Relaxed structures: Fm-3m TiN(100) on Immm CsO(011)

7 cells of TiN(100) on 3 of CsO(011), with [001] along [100]; the film is strained by +1.1% and −0.4% in the plane and +0.1% along its normal. The learned potential PET-MAD placed the film on the substrate, for up to three pairs of terminations. DFT then relaxed up to 6 Å on each side of the interface, with the rest of the substrate held and the rest of the film rigid, and the same atoms of each slab alone.

The interface (24 Cs, 42 N, 24 O and 42 Ti atoms), relaxed in r2SCAN+rVV10:
132
Lattice="4.2807 0 0 -2.1404 14.7561 0 0 0 44.8" pbc="T T F"
Cs -0.017 1.579 6.919
Cs 2.123 6.498 6.919
Cs -0.017 11.416 6.919
O -0.02 4.653 7.642
O 2.12 9.572 7.642
O -0.02 14.49 7.642
O 2.122 0.745 8.758
O -0.019 5.663 8.758
O 2.122 10.582 8.758
Cs 2.127 3.757 9.4
Cs -0.013 8.676 9.4
Cs 2.127 13.595 9.4
Cs 2.14 0.898 11.863
Cs 0 5.817 11.863
Cs 2.14 10.735 11.863
O 2.14 3.91 12.499
O 0 8.829 12.499
O 2.14 13.748 12.499
O 2.14 4.888 13.645
O 0 9.807 13.645
O 2.14 14.726 13.645
Cs 0 2.982 14.281
Cs 2.14 7.901 14.281
Cs 0 12.82 14.281
Cs 0 0.122 16.721
Cs 2.14 5.04 16.721
Cs 0 9.959 16.721
O 0 3.135 17.356
O 2.14 8.053 17.356
O 0 12.972 17.356
O 0 4.112 18.502
O 2.14 9.031 18.502
O 0 13.95 18.502
Cs 2.14 2.206 19.138
Cs 0 7.125 19.138
Cs 2.14 12.044 19.138
Cs -0.001 4.262 21.597
Cs 2.128 9.177 21.589
Cs 0.093 14.101 21.579
O 2.154 2.327 22.236
O -0.054 7.241 22.247
O 2.264 12.165 22.23
O 2.141 3.359 23.303
O -0.024 8.289 23.299
O 2.25 13.207 23.287
Cs 0.017 1.441 24.008
Cs 2.101 6.383 24.025
Cs 0.113 11.3 24.007
N 1.174 0.235 27.235
N 3.322 2.34 27.242
N 1.179 4.452 27.24
N 3.317 6.555 27.24
N 1.18 8.665 27.241
N -0.965 10.773 27.237
N 1.169 12.88 27.243
Ti 3.311 0.226 27.416
Ti 1.187 2.349 27.411
Ti 3.32 4.443 27.407
Ti 1.171 6.559 27.421
Ti -0.958 8.664 27.399
Ti 1.181 10.77 27.42
Ti -0.976 12.888 27.403
Ti 1.175 0.234 29.423
N 3.315 0.232 29.382
N 1.18 2.342 29.381
Ti 3.32 2.34 29.424
Ti 1.178 4.45 29.425
N 3.319 4.449 29.379
N 1.176 6.557 29.387
Ti 3.317 6.557 29.422
N -0.963 8.665 29.375
Ti 1.179 8.665 29.424
Ti -0.963 10.773 29.421
N 1.178 10.772 29.384
N -0.968 12.882 29.377
Ti 1.172 12.88 29.425
N 1.176 0.233 31.523
Ti 3.317 0.233 31.476
Ti 1.178 2.341 31.476
N 3.318 2.341 31.524
N 1.177 4.449 31.524
Ti 3.318 4.449 31.476
Ti 1.177 6.557 31.477
N 3.317 6.557 31.523
Ti -0.963 8.665 31.475
N 1.177 8.665 31.523
N -0.964 10.773 31.522
Ti 1.176 10.773 31.477
Ti -0.964 12.881 31.475
N 1.176 12.881 31.524
Ti 1.177 0.234 33.62
N 3.319 0.233 33.59
N 1.179 2.341 33.59
Ti 3.317 2.342 33.62
Ti 1.177 4.45 33.62
N 3.319 4.449 33.59
N 1.179 6.557 33.59
Ti 3.317 6.558 33.62
N -0.962 8.665 33.59
Ti 1.176 8.666 33.62
Ti -0.964 10.774 33.62
N 1.179 10.773 33.59
N -0.962 12.881 33.59
Ti 1.176 12.882 33.62
N 1.179 0.231 35.718
Ti 3.318 0.232 35.698
Ti 1.177 2.34 35.698
N 3.319 2.339 35.718
N 1.179 4.447 35.718
Ti 3.318 4.448 35.698
Ti 1.177 6.556 35.698
N 3.319 6.555 35.718
Ti -0.963 8.664 35.698
N 1.179 8.663 35.718
N -0.962 10.771 35.718
Ti 1.177 10.772 35.698
Ti -0.963 12.88 35.698
N 1.179 12.88 35.718
Ti 1.18 0.231 37.695
Ti 3.32 2.339 37.695
Ti 1.18 4.447 37.695
Ti 3.32 6.555 37.695
Ti 1.18 8.663 37.695
Ti -0.961 10.771 37.695
Ti 1.18 12.879 37.695
N 3.321 0.233 37.873
N 1.181 2.341 37.873
N 3.321 4.449 37.873
N 1.181 6.557 37.873
N -0.96 8.665 37.873
N 1.181 10.773 37.873
N -0.96 12.881 37.873

The strained slab of Fm-3m TiN(100) alone (42 N and 42 Ti atoms), relaxed in r2SCAN+rVV10:
84
Lattice="4.2807 0 0 -2.1404 14.7561 0 0 0 24" pbc="T T F"
N 1.179 0.234 6.694
N 3.319 2.342 6.694
N 1.179 4.45 6.694
N 3.319 6.559 6.694
N 1.179 8.666 6.694
N -0.961 10.775 6.694
N 1.179 12.883 6.694
Ti 3.319 0.235 6.86
Ti 1.179 2.342 6.86
Ti 3.319 4.45 6.86
Ti 1.179 6.559 6.86
Ti -0.961 8.666 6.86
Ti 1.179 10.774 6.86
Ti -0.961 12.883 6.86
N 3.32 0.235 8.831
N 1.179 2.343 8.831
N 3.32 4.451 8.831
N 1.179 6.559 8.831
N -0.961 8.667 8.831
N 1.179 10.775 8.831
N -0.961 12.883 8.831
Ti 1.179 0.234 8.879
Ti 3.32 2.343 8.879
Ti 1.179 4.451 8.879
Ti 3.319 6.559 8.879
Ti 1.179 8.667 8.879
Ti -0.961 10.775 8.879
Ti 1.179 12.883 8.879
Ti 3.319 0.235 10.925
Ti 1.18 2.342 10.925
Ti 3.319 4.451 10.925
Ti 1.18 6.559 10.925
Ti -0.961 8.667 10.925
Ti 1.18 10.775 10.925
Ti -0.961 12.883 10.925
N 1.179 0.235 10.977
N 3.32 2.343 10.977
N 1.179 4.451 10.977
N 3.32 6.559 10.977
N 1.179 8.667 10.977
N -0.961 10.775 10.977
N 1.179 12.883 10.977
N 3.321 0.235 13.043
N 1.181 2.343 13.043
N 3.321 4.451 13.043
N 1.181 6.559 13.043
N -0.96 8.667 13.043
N 1.181 10.775 13.043
N -0.96 12.883 13.043
Ti 1.178 0.236 13.073
Ti 3.319 2.344 13.073
Ti 1.178 4.452 13.073
Ti 3.319 6.56 13.073
Ti 1.178 8.668 13.073
Ti -0.962 10.776 13.073
Ti 1.178 12.884 13.073
N 1.181 0.233 15.171
Ti 3.32 0.234 15.151
Ti 1.179 2.341 15.151
N 3.321 2.341 15.171
N 1.181 4.449 15.171
Ti 3.32 4.449 15.151
Ti 1.179 6.557 15.151
N 3.321 6.557 15.171
Ti -0.961 8.665 15.151
N 1.181 8.665 15.171
N -0.96 10.773 15.171
Ti 1.179 10.774 15.151
Ti -0.961 12.882 15.151
N 1.181 12.881 15.171
Ti 1.181 0.233 17.148
Ti 3.322 2.341 17.148
Ti 1.181 4.449 17.148
Ti 3.322 6.557 17.148
Ti 1.181 8.665 17.148
Ti -0.959 10.773 17.148
Ti 1.181 12.881 17.148
N 3.323 0.235 17.326
N 1.182 2.343 17.326
N 3.323 4.451 17.326
N 1.182 6.559 17.326
N -0.958 8.667 17.326
N 1.182 10.775 17.326
N -0.958 12.883 17.326
